Relaxed structures from a DFT study of Ti(CH2) adsorbed on Al-terminated γ-TiAl(110)

They can include metastable forms and reference structures, such as a clean host or a free molecule. Learned potentials proposed many of the starting structures, and made any amorphous part.

A slab (Al48CH2Ti37), relaxed in rev-vdW-DF2 with the first 48 atoms held:
88
Lattice="12.1905 0 0 -4.0635 11.2331 0 0 0 25" pbc="T T F"
Al 0 1.404 6
Al 4.064 1.404 6
Al 8.127 1.404 6
Al 0 4.212 6
Al 4.064 4.212 6
Al 8.127 4.212 6
Al 0 7.021 6
Al 4.064 7.021 6
Al 8.127 7.021 6
Al 0 9.829 6
Al 4.064 9.829 6
Al 8.127 9.829 6
Ti 2.032 0 7.404
Ti 6.095 0 7.404
Ti 10.159 0 7.404
Ti 2.032 2.808 7.404
Ti 6.095 2.808 7.404
Ti 10.159 2.808 7.404
Ti -2.032 5.617 7.404
Ti 2.032 5.617 7.404
Ti 6.095 5.617 7.404
Ti -2.032 8.425 7.404
Ti 2.032 8.425 7.404
Ti 6.095 8.425 7.404
Al 0 1.404 8.808
Al 4.064 1.404 8.808
Al 8.127 1.404 8.808
Al 0 4.212 8.808
Al 4.064 4.212 8.808
Al 8.127 4.212 8.808
Al 0 7.021 8.808
Al 4.064 7.021 8.808
Al 8.127 7.021 8.808
Al 0 9.829 8.808
Al 4.064 9.829 8.808
Al 8.127 9.829 8.808
Ti 2.032 0 10.212
Ti 6.095 0 10.212
Ti 10.159 0 10.212
Ti 2.032 2.808 10.212
Ti 6.095 2.808 10.212
Ti 10.159 2.808 10.212
Ti -2.032 5.617 10.212
Ti 2.032 5.617 10.212
Ti 6.095 5.617 10.212
Ti -2.032 8.425 10.212
Ti 2.032 8.425 10.212
Ti 6.095 8.425 10.212
Al 0.006 1.426 11.625
Al 4.067 1.403 11.648
Al 8.118 1.381 11.642
Al 0.006 4.227 11.646
Al 4.065 4.223 11.643
Al 8.121 4.19 11.624
Al -0.027 6.999 11.623
Al 4.089 7.014 11.644
Al 8.129 7.001 11.601
Al 4.086 9.836 11.644
Al 8.133 9.849 11.6
Al -0.028 9.851 11.623
Ti 1.967 8.425 12.921
Ti 2.007 0.024 13.027
Ti 2.039 2.849 13.047
Ti 10.149 2.798 13.041
Ti 6.135 5.614 13.026
Ti 10.121 5.599 13.03
Ti -2.101 8.424 12.952
Ti 6.21 8.426 13.009
Ti 6.143 11.232 13.029
Ti 6.104 2.777 13.054
Ti 2.037 5.676 13.147
Ti 2.015 11.174 13.149
Al 0.01 1.423 14.358
Al 4.043 1.42 14.373
Al 8.147 1.381 14.363
Al -0.015 4.209 14.365
Al 4.095 4.22 14.365
Al 8.127 4.194 14.363
Al -0.13 6.957 14.449
Al 4.173 7.049 14.378
Al 8.152 7.012 14.359
Al 4.167 9.805 14.373
Al 8.162 9.839 14.359
Al -0.137 9.89 14.455
Ti 1.929 8.426 15.343
C 0.002 8.421 16.002
H -1.03 8.416 16.377
H 0.657 8.422 16.931

A slab (Al48CH2Ti37), relaxed in rev-vdW-DF2 with the first 48 atoms held:
88
Lattice="12.1905 0 0 -4.0635 11.2331 0 0 0 25" pbc="T T F"
Al 0 1.404 6
Al 4.064 1.404 6
Al 8.127 1.404 6
Al 0 4.212 6
Al 4.064 4.212 6
Al 8.127 4.212 6
Al 0 7.021 6
Al 4.064 7.021 6
Al 8.127 7.021 6
Al 0 9.829 6
Al 4.064 9.829 6
Al 8.127 9.829 6
Ti 2.032 0 7.404
Ti 6.095 0 7.404
Ti 10.159 0 7.404
Ti 2.032 2.808 7.404
Ti 6.095 2.808 7.404
Ti 10.159 2.808 7.404
Ti -2.032 5.617 7.404
Ti 2.032 5.617 7.404
Ti 6.095 5.617 7.404
Ti -2.032 8.425 7.404
Ti 2.032 8.425 7.404
Ti 6.095 8.425 7.404
Al 0 1.404 8.808
Al 4.064 1.404 8.808
Al 8.127 1.404 8.808
Al 0 4.212 8.808
Al 4.064 4.212 8.808
Al 8.127 4.212 8.808
Al 0 7.021 8.808
Al 4.064 7.021 8.808
Al 8.127 7.021 8.808
Al 0 9.829 8.808
Al 4.064 9.829 8.808
Al 8.127 9.829 8.808
Ti 2.032 0 10.212
Ti 6.095 0 10.212
Ti 10.159 0 10.212
Ti 2.032 2.808 10.212
Ti 6.095 2.808 10.212
Ti 10.159 2.808 10.212
Ti -2.032 5.617 10.212
Ti 2.032 5.617 10.212
Ti 6.095 5.617 10.212
Ti -2.032 8.425 10.212
Ti 2.032 8.425 10.212
Ti 6.095 8.425 10.212
Al 0.002 1.385 11.601
Al 4.037 1.383 11.623
Al 8.152 1.398 11.644
Al 0.006 4.232 11.6
Al 4.035 4.234 11.623
Al 8.149 4.219 11.644
Al 0.006 7.043 11.625
Al 4.067 7.019 11.648
Al 8.118 6.998 11.642
Al 0.006 9.844 11.646
Al 4.065 9.839 11.643
Al 8.121 9.806 11.624
Ti 6.029 2.808 12.921
Ti 1.963 2.807 12.952
Ti 10.274 2.81 13.009
Ti -1.984 5.615 13.028
Ti 2.007 5.641 13.027
Ti -2.042 8.414 13.04
Ti 2.039 8.465 13.047
Ti -2.069 11.216 13.03
Ti 6.135 11.231 13.026
Ti 6.1 0.059 13.147
Ti 6.078 5.557 13.149
Ti 6.104 8.394 13.055
Al 3.933 1.341 14.448
Al 0.025 1.396 14.359
Al 8.236 1.432 14.378
Al 0.035 4.223 14.359
Al 8.23 4.188 14.373
Al 0.01 7.039 14.358
Al 4.043 7.036 14.373
Al 8.147 6.998 14.362
Al -0.015 9.825 14.364
Al 4.095 9.837 14.365
Al 8.127 9.811 14.362
Al 3.926 4.273 14.456
Ti 5.992 2.81 15.343
C 4.064 2.802 16.003
H 3.032 2.798 16.377
H 4.72 2.805 16.932

A slab (Al48CH2Ti37, net moment 0.1 μB), relaxed in rev-vdW-DF2 with the first 48 atoms held:
88
Lattice="12.1905 0 0 -4.0635 11.2331 0 0 0 25" pbc="T T F"
Al 0 1.404 6
Al 4.064 1.404 6
Al 8.127 1.404 6
Al 0 4.212 6
Al 4.064 4.212 6
Al 8.127 4.212 6
Al 0 7.021 6
Al 4.064 7.021 6
Al 8.127 7.021 6
Al 0 9.829 6
Al 4.064 9.829 6
Al 8.127 9.829 6
Ti 2.032 0 7.404
Ti 6.095 0 7.404
Ti 10.159 0 7.404
Ti 2.032 2.808 7.404
Ti 6.095 2.808 7.404
Ti 10.159 2.808 7.404
Ti -2.032 5.617 7.404
Ti 2.032 5.617 7.404
Ti 6.095 5.617 7.404
Ti -2.032 8.425 7.404
Ti 2.032 8.425 7.404
Ti 6.095 8.425 7.404
Al 0 1.404 8.808
Al 4.064 1.404 8.808
Al 8.127 1.404 8.808
Al 0 4.212 8.808
Al 4.064 4.212 8.808
Al 8.127 4.212 8.808
Al 0 7.021 8.808
Al 4.064 7.021 8.808
Al 8.127 7.021 8.808
Al 0 9.829 8.808
Al 4.064 9.829 8.808
Al 8.127 9.829 8.808
Ti 2.032 0 10.212
Ti 6.095 0 10.212
Ti 10.159 0 10.212
Ti 2.032 2.808 10.212
Ti 6.095 2.808 10.212
Ti 10.159 2.808 10.212
Ti -2.032 5.617 10.212
Ti 2.032 5.617 10.212
Ti 6.095 5.617 10.212
Ti -2.032 8.425 10.212
Ti 2.032 8.425 10.212
Ti 6.095 8.425 10.212
Al 0.02 1.415 11.631
Al 4.056 1.448 11.601
Al 8.109 1.391 11.64
Al 0 4.193 11.634
Al 4.071 4.247 11.646
Al 8.129 4.195 11.629
Al -0.016 6.977 11.601
Al 8.133 7.028 11.64
Al -0.021 9.826 11.577
Al 8.162 9.805 11.631
Al 4.085 7.06 11.68
Al 4.037 9.796 11.651
Ti 6.129 11.192 12.944
Ti 2.119 0.024 12.975
Ti 5.942 0.01 12.988
Ti 6.088 2.812 13.037
Ti 6.152 5.648 13.043
Ti 10.16 5.56 13.019
Ti -1.972 8.399 12.989
Ti 1.868 8.406 12.984
Ti 10.153 2.744 13.082
Ti 2.04 2.832 13.05
Ti 2.011 5.632 13.086
Ti 6.176 8.468 13.257
Al 0.048 1.345 14.377
Al 8.083 1.335 14.369
Al 4.054 1.442 14.355
Al -0.008 4.181 14.367
Al 8.134 4.182 14.367
Al 4.094 4.25 14.366
Al -0.043 6.985 14.361
Al 8.245 6.979 14.36
Al 4.034 7.07 14.392
Al -0.038 9.827 14.36
Al 8.379 9.829 14.399
Al 3.709 9.891 14.367
Ti 6.013 10.731 15.333
H 6.091 8.618 15.398
C 4.94 8.719 15.427
H 4.678 8.361 16.441
